Relaxed structures from a DFT study of these cases:
- Al on Ga's site near the interface of amorphous Al2O3 on amorphous InGa3Zn2O8
- Al on Ga's site with added H near the interface of amorphous Al2O3 on amorphous InGa3Zn2O8

They can include metastable forms and reference structures, such as a clean host or a free molecule. Learned potentials proposed many of the starting structures, and made any amorphous part.

A periodic cell (Al53Ga29In10O158Zn20, charge +3, net moment 1 μB), relaxed in r2SCAN:
270
Lattice="11 0 0 0 11 0 0 0 25.3497" pbc="T T T"
O 7.896 9.381 0.222
Ga 8.364 3.9 0.289
O 0.326 9.918 0.303
In 2.554 3.908 0.443
Zn 7.581 0.329 0.647
Zn 3.638 0.662 0.704
O 5.604 7.227 0.691
Ga 9.623 9.096 0.934
Ga 5.566 5.248 0.954
Ga 3.483 7.357 1.04
O 9.001 5.46 1.123
O 5.841 3.193 1.218
O 3.715 5.475 1.184
In 0.028 6.199 1.235
O 1.56 7.734 1.214
O 9.035 2.795 1.618
O 3.037 2.287 1.679
Zn 10.978 2.893 1.706
O 0.427 1.011 1.795
O 3.337 10.086 1.759
Zn 1.483 9.689 1.931
O 6.309 0.338 2.141
O 9.034 10.552 2.131
O 0.841 4.492 2.319
O 9.899 7.782 2.322
Ga 6.051 2.066 2.617
Zn 8.339 6.368 2.743
O 6.037 5.509 2.792
O 3.984 7.804 2.828
O 7.304 7.972 3.085
Ga 10.334 0.374 3.154
Zn 8.731 3.57 3.31
Ga 5.674 7.274 3.376
In 7.326 9.997 3.409
Ga 2.824 1.988 3.45
Ga 3.894 9.865 3.488
O 0.404 9.819 3.623
Zn 4.776 4.532 3.832
O 4.654 2.514 3.863
O 0.986 6.735 3.902
O 7.269 2.396 3.978
Ga 10.716 8.066 3.964
Ga 1.29 4.844 4.078
O 2.871 0.334 4.158
O 9.987 1.827 4.291
O 8.767 5.183 4.265
Zn 2.81 7.173 4.341
O 5.483 9.779 4.399
O 1.772 2.979 4.551
O 3.175 5.244 4.732
O 8.619 10.637 4.955
O 3.051 8.914 5.094
O 5.313 7.228 5.231
Zn 1.641 10.289 5.159
Ga 8.292 1.465 5.254
Ga 5.486 2.421 5.566
O 5.892 4.247 5.598
O 10.02 7.953 5.635
Zn 10.695 2.909 5.805
O 0.513 4.702 5.815
Ga 4.769 8.888 6.008
In 7.819 4.921 6.123
O 6.665 1.185 6.245
Zn 4.729 5.81 6.298
O 8.765 2.854 6.508
In 2.407 3.825 6.518
Zn 10.687 6.284 6.61
O 4.025 2.441 6.727
In 8.997 9.453 6.661
O 0.524 10.266 6.685
O 4.598 10.472 7.042
O 6.97 9.059 7.187
O 0.893 2.461 7.405
O 9.069 5.767 7.475
O 1.242 7.032 7.522
Ga 6.388 10.801 7.54
O 6.235 5.958 7.634
Zn 1.427 0.601 7.7
O 3.615 5.1 7.707
O 4.22 8.031 7.785
Ga 0.768 8.739 7.778
O 8.558 0.162 8.069
Ga 4.362 1.854 8.425
In 7.936 2.244 8.445
O 10.011 8.889 8.494
Zn 2.834 6.765 8.645
Ga 3.822 9.777 8.652
O 3.041 0.687 8.841
O 6.055 1.217 8.795
In 6.123 7.801 8.835
O 6.981 4.112 8.933
Ga 5.206 4.787 8.901
O 2.004 9.403 8.925
Ga 0.234 2.728 9.15
Zn 8.719 5.177 9.276
O 9.52 3.243 9.518
O 0.114 0.838 9.589
O 4.35 3.25 9.646
O 5.479 9.722 9.62
Ga 9.465 10.891 9.73
O 1.478 3.924 9.791
O 4.759 6.292 9.903
Ga 9.434 7.891 9.944
O 7.712 7.233 10.06
O 10.106 6.247 10.287
Zn 1.772 10.978 10.29
Zn 6.248 0.257 10.617
O 8.159 1.014 10.559
O 2.194 6.828 10.734
Ga 2.909 3.241 10.786
O 9.717 9.464 10.99
In 0.677 5.352 11.229
O 2.915 9.81 11.284
O 2.313 1.642 11.444
Ga 4.019 6.233 11.594
In 9.114 2.569 11.688
Zn 7.645 6.363 11.891
Ga 2.136 8.327 11.916
O 3.28 4.543 12.049
O 5.269 0.99 12.12
O 10.941 3.511 12.088
O 8.177 4.491 12.13
Zn 3.597 0.168 12.478
O 5.754 6.152 12.491
O 10.237 0.992 12.813
Ga 1.002 1.502 12.788
Ga 9.826 9.153 12.831
O 3.537 7.526 12.888
O 8.35 7.936 12.999
O 0.569 8.325 13.005
O 0.559 5.67 13.33
O 1.921 0.018 13.485
Ga 6.175 1.797 13.464
O 8.019 2.095 13.634
O 5.989 3.635 13.676
Zn 4.141 4.144 13.712
Al 7.829 4.069 13.822
Al 0.138 4.052 13.872
O 1.352 2.757 14.026
O 6.719 10.19 13.987
Al 7.209 8.557 14.203
Al 0.647 7.082 14.333
O 9.67 10.005 14.459
Ga 9.435 0.949 14.605
O 9.517 3.976 14.607
O 7.533 5.622 14.749
Al 3.784 7.529 14.665
O 4.207 5.744 14.977
O 5.784 7.654 14.969
O 3.379 9.291 15.083
Al 2.03 10.498 15.126
O 5.539 1.428 15.212
O 2.123 6.867 15.229
O 10.284 7.334 15.432
O 3.312 3.466 15.492
Al 5.902 5.789 15.517
Al 6.517 10.978 15.514
Al 1.536 2.523 15.803
O 0.854 4.317 15.835
Al 2.558 5.169 15.812
Al 8.718 6.507 15.797
O 10.579 1.9 15.904
O 8.083 8.288 15.87
O 8.163 0.393 16.025
O 2.376 0.965 16.039
Al 9.982 9.069 16.003
O 0.716 9.697 16.034
Al 4.805 2.767 16.193
Al 9.856 3.56 16.384
O 5.857 4.183 16.456
O 5.732 9.841 16.57
Al 4.071 9.399 16.704
Al 6.382 8.168 16.815
O 9.049 5.184 16.943
O 8.153 2.9 16.996
O 6.797 6.394 17.111
O 4.3 7.714 17.125
Al 7.36 4.442 17.37
Al 8.097 1.263 17.56
O 2.689 5.343 17.561
O 4.407 2.026 17.705
O 2.98 10.227 17.679
O 1.653 2.594 17.755
Al 1.234 9.667 17.759
Al 2.798 1.07 17.922
Al 2.998 7 18.121
O 10.246 9.148 18.05
O 10.428 3.491 18.19
O 1.528 7.994 18.201
O 6.633 0.643 18.316
Al 1.326 4.359 18.323
Al 0.034 1.829 18.547
O 0.258 5.757 18.549
O 6.95 8.547 18.45
O 0.991 0.232 18.584
O 9.461 0.848 18.581
Al 9.598 5.088 18.901
Al 7.381 6.853 18.932
Al 10.887 7.451 18.924
O 9.126 6.902 19.012
O 7.574 4.854 19.083
Al 5.247 1.618 19.247
Al 6.479 10.104 19.337
Al 9.552 10.246 19.373
O 3.495 0.97 19.679
O 3.573 6.777 19.759
O 4.888 9.336 19.753
O 1.996 4.252 20.054
O 6.126 2.912 20.182
O 6.117 6.523 20.156
O 8.034 9.993 20.249
O 0.592 1.914 20.251
Al 1.101 0.164 20.479
O 5.808 0.468 20.595
Al 6.274 4.707 20.555
O 9.896 4.777 20.634
Al 4.907 7.777 20.615
O 2.234 9.755 20.598
O 0.288 7.528 20.659
Al 3.908 10.525 20.684
Al 3.037 5.484 20.821
O 10.545 10.334 20.794
Al 1.423 3.042 21.246
O 4.489 4.621 21.376
Al 0.144 5.861 21.521
Al 1.822 8.181 21.546
Al 6.727 1.754 21.563
O 6.432 8.475 21.778
O 1.895 6.261 21.914
O 3.703 8.164 21.906
O 8.413 2.393 21.96
O 7.326 4.906 22.042
Al 7.77 9.675 21.971
Al 9.016 4.251 22.099
O 1.132 0.432 22.273
O 2.798 2.492 22.275
O 0.473 3.975 22.374
O 4.017 10.951 22.486
Al 10.755 10.232 22.631
Al 4.258 3.423 22.679
O 7.115 0.143 22.768
O 9.889 6.005 22.8
O 9.229 9.099 22.779
O 5.74 2.478 22.867
Al 2.596 0.858 23.058
O 0.938 8.855 23.052
O 5.111 6.352 23.425
Al 6.702 5.769 23.461
Al 4.297 7.854 23.509
Al 5.475 10.846 23.516
Al 8.834 1.784 23.586
Al 9.37 7.479 23.572
O 10.114 0.578 23.925
O 9.376 3.624 23.948
O 5.56 9.109 23.985
Al 0.154 3.988 24.074
O 7.702 7.113 24.058
O 4.146 3.508 24.445
O 2.207 0.563 24.714
O 3.007 8.052 24.67
Al 5.788 2.598 24.78
O 6.742 4.603 24.849
Al 1.176 8.42 24.803
O 5.215 0.853 24.926
O 7.616 1.959 24.875
O 1.02 5.201 24.981
O 10.392 7.719 25
O 0.639 2.632 25.11
Al 6.7 8.202 25.062
Al 0.516 0.775 25.277

A periodic cell (Al53Ga29In10O158Zn20, charge +4), relaxed in r2SCAN:
270
Lattice="11 0 0 0 11 0 0 0 25.3497" pbc="T T T"
Ga 8.361 3.851 0.2
O 7.88 9.37 0.238
O 0.292 9.891 0.298
In 2.516 3.88 0.419
O 5.582 7.131 0.644
Zn 7.562 0.317 0.724
Zn 3.605 0.665 0.704
Ga 5.533 5.184 0.981
Ga 3.405 7.293 1.044
Ga 9.594 9.084 0.954
O 8.921 5.436 1.145
O 5.787 3.185 1.219
O 3.674 5.429 1.208
O 1.509 7.712 1.234
In 10.977 6.173 1.256
O 9.031 2.833 1.6
O 2.978 2.281 1.687
Zn 10.977 2.859 1.705
O 0.37 0.974 1.78
O 3.295 10.103 1.77
Zn 1.441 9.708 1.927
O 8.996 10.552 2.147
O 6.269 0.34 2.191
O 0.749 4.48 2.373
O 9.862 7.77 2.351
Ga 6.04 2.084 2.633
O 6.003 5.512 2.81
Zn 8.288 6.392 2.754
O 3.947 7.797 2.8
O 7.232 7.997 2.999
Ga 10.294 0.374 3.186
Zn 8.722 3.655 3.274
Ga 5.627 7.279 3.374
Ga 2.816 2.016 3.47
Ga 3.863 9.886 3.489
In 7.303 10.002 3.462
O 0.381 9.82 3.628
O 4.644 2.529 3.872
O 7.3 2.456 3.928
Zn 4.76 4.549 3.888
O 0.959 6.72 3.927
Ga 10.703 8.066 3.982
Ga 1.249 4.837 4.12
O 2.861 0.36 4.172
O 10.015 1.865 4.3
O 8.724 5.242 4.284
Zn 2.782 7.17 4.33
O 5.444 9.742 4.407
O 1.796 3.02 4.59
O 3.176 5.272 4.809
O 8.663 10.676 4.928
O 2.999 8.921 5.064
Ga 8.295 1.518 5.213
O 5.27 7.241 5.224
Zn 1.611 10.329 5.158
Ga 5.447 2.43 5.59
O 5.866 4.245 5.618
O 10.033 7.985 5.666
Zn 10.679 2.904 5.891
O 0.501 4.709 5.874
Ga 4.673 8.879 6.015
O 6.641 1.147 6.123
In 7.778 4.944 6.155
Zn 4.72 5.853 6.351
O 8.73 2.883 6.496
In 2.413 3.852 6.59
Zn 10.724 6.333 6.633
In 9.096 9.561 6.694
O 0.558 10.297 6.715
O 4.015 2.442 6.767
O 4.561 10.466 7.028
O 7.061 9.137 7.211
Ga 6.35 10.821 7.438
O 0.923 2.47 7.455
O 9.117 5.76 7.457
O 1.319 7.057 7.485
O 6.245 5.993 7.592
Zn 1.476 0.606 7.778
O 3.651 5.123 7.763
O 4.22 8.048 7.794
Ga 0.839 8.761 7.801
O 8.768 0.245 8.06
Ga 4.421 1.896 8.47
In 8.017 2.238 8.477
O 10.092 8.893 8.5
O 6.118 1.196 8.725
Zn 2.891 6.776 8.722
Ga 3.855 9.8 8.694
In 6.181 7.823 8.801
O 3.115 0.722 8.905
Ga 5.36 4.83 8.934
O 7.095 4.081 9.005
O 2.033 9.479 8.952
Ga 0.335 2.753 9.238
Zn 8.77 5.182 9.274
O 9.605 3.254 9.515
O 5.5 9.71 9.633
O 0.215 0.871 9.687
O 4.483 3.291 9.666
O 1.622 3.959 9.792
Ga 9.56 10.909 9.755
O 7.808 7.196 9.946
Ga 9.505 7.906 9.942
O 4.874 6.32 9.952
O 10.175 6.247 10.252
Zn 1.877 0.057 10.382
O 8.199 1.011 10.542
Zn 6.298 0.239 10.591
O 2.224 6.941 10.654
Ga 3.067 3.343 10.835
O 9.728 9.47 11.002
In 0.81 5.432 11.155
O 2.991 9.842 11.337
O 2.419 1.763 11.527
In 9.122 2.571 11.658
Ga 4.349 6.418 11.74
Zn 7.728 6.34 11.787
Ga 2.182 8.342 11.919
O 5.307 1.048 12.05
O 10.959 3.554 11.951
O 3.502 4.695 12.029
O 8.203 4.504 12.126
O 5.995 7.026 12.397
Zn 3.681 0.188 12.543
O 10.286 1.101 12.833
Ga 1.068 1.559 12.823
Ga 9.796 9.089 12.853
O 3.446 7.492 13.008
O 8.396 7.869 12.987
O 0.597 8.328 12.969
O 0.659 5.645 13.267
Ga 6.17 1.908 13.385
O 1.966 0.075 13.504
Al 6.696 8.24 13.54
O 8.021 2.152 13.595
O 5.987 3.725 13.625
Al 0.06 4.065 13.668
Al 7.833 4.1 13.83
Zn 4.102 4.171 13.757
O 6.562 9.969 13.768
O 1.284 2.868 14.069
Al 0.728 7.061 14.257
O 9.731 10.027 14.43
Ga 9.457 0.948 14.586
O 9.561 4.048 14.589
O 7.52 5.611 14.786
Al 3.744 7.514 14.833
O 4.222 5.726 15.018
O 5.828 7.629 15.048
O 5.523 1.374 15.083
O 3.387 9.323 15.08
Al 2.016 10.477 15.135
O 2.096 6.802 15.288
O 10.355 7.285 15.301
Al 6.491 10.847 15.261
O 3.309 3.439 15.492
Al 5.899 5.804 15.61
Al 8.805 6.497 15.718
Al 1.477 2.511 15.842
O 8.079 0.391 15.879
O 10.569 1.907 15.893
Al 2.579 5.138 15.883
Al 9.984 8.995 15.921
O 2.328 0.952 16.04
Al 4.82 2.705 16.146
O 8.317 8.218 16.104
O 0.71 9.655 16.051
O 0.88 4.283 16.153
Al 9.889 3.582 16.39
O 5.865 4.129 16.45
O 5.788 9.831 16.504
Al 6.633 8.232 16.709
Al 4.119 9.4 16.701
O 8.176 2.883 16.943
O 9.061 5.201 16.943
O 4.124 7.682 16.982
O 6.734 6.386 17.171
Al 7.379 4.422 17.343
Al 8.065 1.218 17.454
O 4.4 1.956 17.648
O 2.72 5.324 17.629
O 2.982 10.208 17.67
O 1.63 2.518 17.811
Al 1.213 9.627 17.78
Al 2.78 1.04 17.925
Al 2.979 7.001 18.13
O 10.284 9.103 18.134
O 10.393 3.467 18.233
Al 1.268 4.332 18.209
O 6.638 0.637 18.331
O 1.506 7.964 18.264
O 9.448 0.803 18.492
O 6.932 8.555 18.451
O 0.985 0.191 18.621
Al 0.013 1.8 18.569
O 0.217 5.737 18.629
Al 7.331 6.844 18.909
Al 10.84 7.454 18.93
Al 9.544 5.039 18.956
O 7.59 4.791 19.075
O 9.09 6.869 19.111
Al 5.236 1.586 19.194
Al 6.488 10.094 19.347
Al 9.55 10.239 19.357
O 3.505 0.964 19.672
O 4.858 9.351 19.722
O 3.592 6.818 19.766
O 1.963 4.242 20.02
O 6.048 2.926 20.141
O 6.079 6.465 20.118
O 8.043 10.043 20.248
O 0.543 1.879 20.293
Al 1.08 0.137 20.495
Al 6.254 4.708 20.514
O 5.802 0.469 20.622
O 2.245 9.749 20.632
O 9.841 4.699 20.697
Al 3.037 5.471 20.734
O 0.268 7.482 20.685
Al 4.98 7.805 20.658
Al 3.922 10.538 20.694
O 10.542 10.275 20.793
Al 1.416 3.036 21.222
O 4.451 4.624 21.399
Al 6.647 1.822 21.486
Al 0.114 5.771 21.56
Al 1.84 8.185 21.567
O 6.329 8.568 21.686
O 1.881 6.283 21.82
O 3.688 8.144 21.936
Al 7.711 9.58 21.928
O 8.332 2.325 21.973
O 7.268 4.869 22.037
Al 8.92 4.145 22.141
O 1.11 0.366 22.297
O 2.776 2.437 22.252
O 0.552 4.022 22.386
O 4.02 10.923 22.511
Al 10.718 10.169 22.624
Al 4.212 3.39 22.664
O 9.192 9.053 22.748
O 9.889 6.042 22.796
O 7.197 0.096 22.873
O 5.702 2.45 22.854
Al 2.578 0.819 23.064
O 0.908 8.802 23.059
O 5.098 6.395 23.438
Al 8.536 1.35 23.476
Al 6.686 5.75 23.462
Al 4.295 7.926 23.549
Al 9.341 7.474 23.578
Al 5.474 10.82 23.558
O 10.039 0.474 23.892
O 9.339 3.745 23.92
Al 0.104 3.971 24.065
O 7.667 7.103 24.06
O 5.485 9.144 24.16
O 4.109 3.507 24.426
O 2.169 0.55 24.723
O 2.959 7.998 24.681
Al 5.758 2.607 24.775
O 6.692 4.556 24.824
Al 1.132 8.383 24.817
O 5.181 0.874 24.934
O 7.597 1.927 24.883
O 0.975 5.17 25.009
O 10.345 7.694 25.026
O 0.579 2.6 25.086
Al 6.68 8.193 25.09
Al 0.455 0.749 25.25

A periodic cell (Al53Ga29In10O158Zn20, charge -1, net moment 1 μB), relaxed in r2SCAN:
270
Lattice="11 0 0 0 11 0 0 0 25.3497" pbc="T T T"
Ga 8.365 3.909 0.224
O 7.868 9.374 0.214
O 0.286 9.898 0.271
In 2.506 3.896 0.438
Zn 7.577 0.336 0.723
Zn 3.603 0.67 0.686
O 5.601 7.183 0.712
Ga 9.584 9.086 0.925
Ga 5.536 5.227 0.965
Ga 3.435 7.337 1.006
O 8.945 5.47 1.143
O 5.775 3.189 1.201
O 3.678 5.464 1.152
O 1.512 7.722 1.193
In 10.983 6.184 1.261
O 8.976 2.822 1.599
O 2.984 2.281 1.675
Zn 10.921 2.854 1.698
O 3.291 10.084 1.715
O 0.351 0.972 1.76
Zn 1.433 9.707 1.904
O 8.981 10.555 2.123
O 6.266 0.35 2.173
O 0.793 4.449 2.314
O 9.859 7.796 2.324
Ga 6.028 2.094 2.619
O 5.998 5.505 2.8
Zn 8.293 6.399 2.76
O 3.925 7.807 2.782
O 7.246 7.999 3.08
Ga 10.276 0.371 3.172
Zn 8.71 3.661 3.283
Ga 5.617 7.281 3.345
Ga 3.843 9.847 3.444
Ga 2.815 2.006 3.461
In 7.281 10.013 3.471
O 0.373 9.825 3.602
O 0.937 6.708 3.847
O 4.639 2.534 3.866
O 7.277 2.456 3.928
Zn 4.766 4.573 3.914
Ga 10.699 8.064 3.964
O 2.854 0.33 4.116
Ga 1.26 4.801 4.075
O 10 1.883 4.259
O 8.722 5.243 4.293
Zn 2.779 7.13 4.325
O 5.411 9.753 4.39
O 1.746 2.943 4.58
O 3.096 5.212 4.675
O 8.681 10.69 4.904
O 2.948 8.903 5.039
Zn 1.599 10.338 5.136
Ga 8.303 1.529 5.204
O 5.165 7.212 5.171
Ga 5.471 2.446 5.574
O 5.896 4.256 5.62
O 10.033 7.997 5.645
O 0.511 4.703 5.82
Zn 10.7 2.904 5.867
Ga 4.62 8.846 5.979
O 6.642 1.129 6.089
In 7.816 4.994 6.204
Zn 4.81 5.847 6.422
O 8.743 2.874 6.491
In 2.43 3.871 6.547
Zn 10.746 6.327 6.606
O 4.03 2.429 6.743
In 9.129 9.584 6.693
O 0.559 10.292 6.706
O 4.536 10.444 6.996
O 7.089 9.158 7.201
O 0.944 2.461 7.443
Ga 6.318 10.812 7.387
O 9.187 5.742 7.501
O 1.332 7.052 7.491
O 6.324 5.998 7.659
Zn 1.515 0.6 7.754
O 3.646 5.093 7.763
O 4.221 8.04 7.787
Ga 0.855 8.747 7.794
O 8.838 0.261 8.073
Ga 4.436 1.919 8.458
In 8.035 2.23 8.478
O 10.115 8.886 8.511
O 6.123 1.169 8.697
Zn 2.897 6.714 8.702
Ga 3.864 9.781 8.677
In 6.195 7.82 8.775
O 3.141 0.733 8.906
O 2.038 9.51 8.929
Ga 5.46 4.829 8.963
O 7.132 3.999 9.147
Ga 0.369 2.735 9.22
Zn 8.776 5.14 9.271
O 9.649 3.227 9.533
O 5.49 9.696 9.634
O 0.246 0.87 9.725
O 4.511 3.29 9.678
O 1.631 3.955 9.814
Ga 9.589 10.909 9.777
Ga 9.514 7.907 9.944
O 4.887 6.307 9.979
O 7.79 7.305 10.002
Zn 1.9 0.039 10.37
O 10.095 6.235 10.373
Zn 6.309 0.228 10.563
O 8.208 0.987 10.569
O 2.16 6.941 10.639
Ga 3.092 3.354 10.83
O 9.784 9.466 11.029
In 0.787 5.417 11.158
O 2.995 9.823 11.347
O 2.462 1.767 11.548
In 9.129 2.59 11.645
Zn 7.804 6.326 11.76
Ga 4.431 6.402 11.766
Ga 2.193 8.312 11.911
O 10.996 3.523 11.983
O 3.535 4.694 12.046
O 5.335 1.018 12.064
O 8.234 4.485 12.166
O 6.058 6.979 12.446
Zn 3.675 0.194 12.526
O 10.29 1.098 12.849
Ga 1.073 1.568 12.808
Ga 9.825 9.086 12.874
O 3.48 7.481 13.001
O 8.447 7.851 13.037
O 0.627 8.327 13.011
O 0.648 5.64 13.29
Ga 6.186 1.89 13.395
O 1.966 0.082 13.516
O 8.03 2.132 13.629
Al 6.744 8.205 13.565
O 5.994 3.698 13.674
Al 0.074 4.052 13.692
Al 7.843 4.088 13.841
Zn 4.112 4.155 13.766
O 6.591 9.935 13.793
O 1.304 2.854 14.082
Al 0.731 7.055 14.28
O 9.741 10.023 14.46
Ga 9.466 0.943 14.594
O 9.571 4.03 14.61
O 7.529 5.601 14.804
Al 3.763 7.511 14.828
O 4.237 5.72 15.028
O 5.533 1.353 15.1
O 5.838 7.618 15.07
O 3.404 9.315 15.096
Al 2.037 10.485 15.144
O 2.116 6.798 15.285
O 10.371 7.28 15.344
Al 6.502 10.826 15.275
O 3.329 3.437 15.503
Al 5.91 5.797 15.625
Al 8.81 6.496 15.736
Al 1.492 2.516 15.85
O 8.083 0.377 15.897
O 10.578 1.902 15.912
Al 2.589 5.135 15.89
O 2.341 0.965 16.047
Al 9.999 8.996 15.963
O 0.898 4.286 16.131
O 8.318 8.215 16.11
O 0.728 9.661 16.051
Al 4.836 2.695 16.156
Al 9.889 3.574 16.402
O 5.869 4.125 16.477
O 5.789 9.816 16.512
Al 6.639 8.224 16.733
Al 4.124 9.382 16.732
O 9.055 5.185 16.939
O 8.169 2.872 16.951
O 4.13 7.667 17.004
O 6.743 6.38 17.18
Al 7.387 4.418 17.365
Al 8.056 1.209 17.468
O 2.732 5.321 17.632
O 4.408 1.951 17.658
O 2.975 10.21 17.658
O 1.644 2.536 17.812
Al 1.225 9.629 17.782
Al 2.78 1.036 17.925
O 10.284 9.117 18.107
O 10.397 3.465 18.224
Al 1.27 4.355 18.232
Al 2.975 6.995 18.155
O 1.505 7.964 18.236
O 6.633 0.62 18.332
O 9.455 0.813 18.482
O 6.94 8.55 18.463
O 0.986 0.206 18.602
Al 0.021 1.808 18.554
O 0.211 5.747 18.564
Al 7.344 6.846 18.932
Al 9.565 5.065 18.957
Al 10.851 7.442 18.953
O 7.604 4.785 19.085
O 9.088 6.875 19.093
Al 5.238 1.563 19.211
Al 9.556 10.248 19.348
Al 6.477 10.071 19.387
O 3.504 0.945 19.672
O 4.825 9.359 19.659
O 3.561 6.824 19.791
O 1.953 4.264 20.035
O 6.063 2.917 20.127
O 6.056 6.45 20.091
O 8.06 10.079 20.231
O 0.555 1.893 20.272
Al 1.078 0.15 20.49
Al 6.237 4.707 20.522
O 5.817 0.47 20.626
O 2.202 9.746 20.591
O 9.88 4.709 20.68
O 0.288 7.5 20.674
Al 5.003 7.838 20.652
Al 3.878 10.478 20.682
Al 3.023 5.492 20.793
O 10.534 10.32 20.783
Al 1.396 3.056 21.224
O 4.453 4.6 21.369
Al 6.661 1.826 21.486
Al 0.142 5.831 21.54
Al 1.829 8.152 21.537
O 6.35 8.584 21.623
O 1.903 6.251 21.924
O 3.687 8.219 21.896
Al 7.705 9.574 21.899
O 8.341 2.348 21.973
O 7.275 4.885 22.03
Al 8.961 4.22 22.146
O 2.769 2.456 22.24
O 1.106 0.39 22.287
O 0.511 3.992 22.398
O 4.011 10.943 22.486
Al 10.72 10.174 22.603
Al 4.208 3.405 22.659
O 9.19 9.057 22.727
O 5.706 2.474 22.841
O 9.87 6.042 22.768
O 7.195 0.103 22.855
Al 2.575 0.836 23.049
O 0.909 8.82 23.039
Al 6.653 5.768 23.447
O 5.077 6.384 23.41
Al 8.53 1.364 23.466
Al 4.292 7.907 23.494
Al 5.466 10.805 23.534
Al 9.325 7.473 23.559
O 10.031 0.479 23.878
O 9.325 3.771 23.937
O 7.654 7.111 24.048
Al 0.092 3.974 24.074
O 5.458 9.144 24.153
O 4.093 3.494 24.42
O 2.96 8.011 24.64
O 2.161 0.567 24.704
Al 5.755 2.607 24.767
O 6.69 4.578 24.824
Al 1.133 8.385 24.787
O 5.167 0.875 24.898
O 7.581 1.921 24.865
O 0.967 5.176 25
O 10.343 7.703 24.994
O 0.556 2.599 25.086
Al 6.654 8.199 25.077
Al 0.45 0.754 25.238
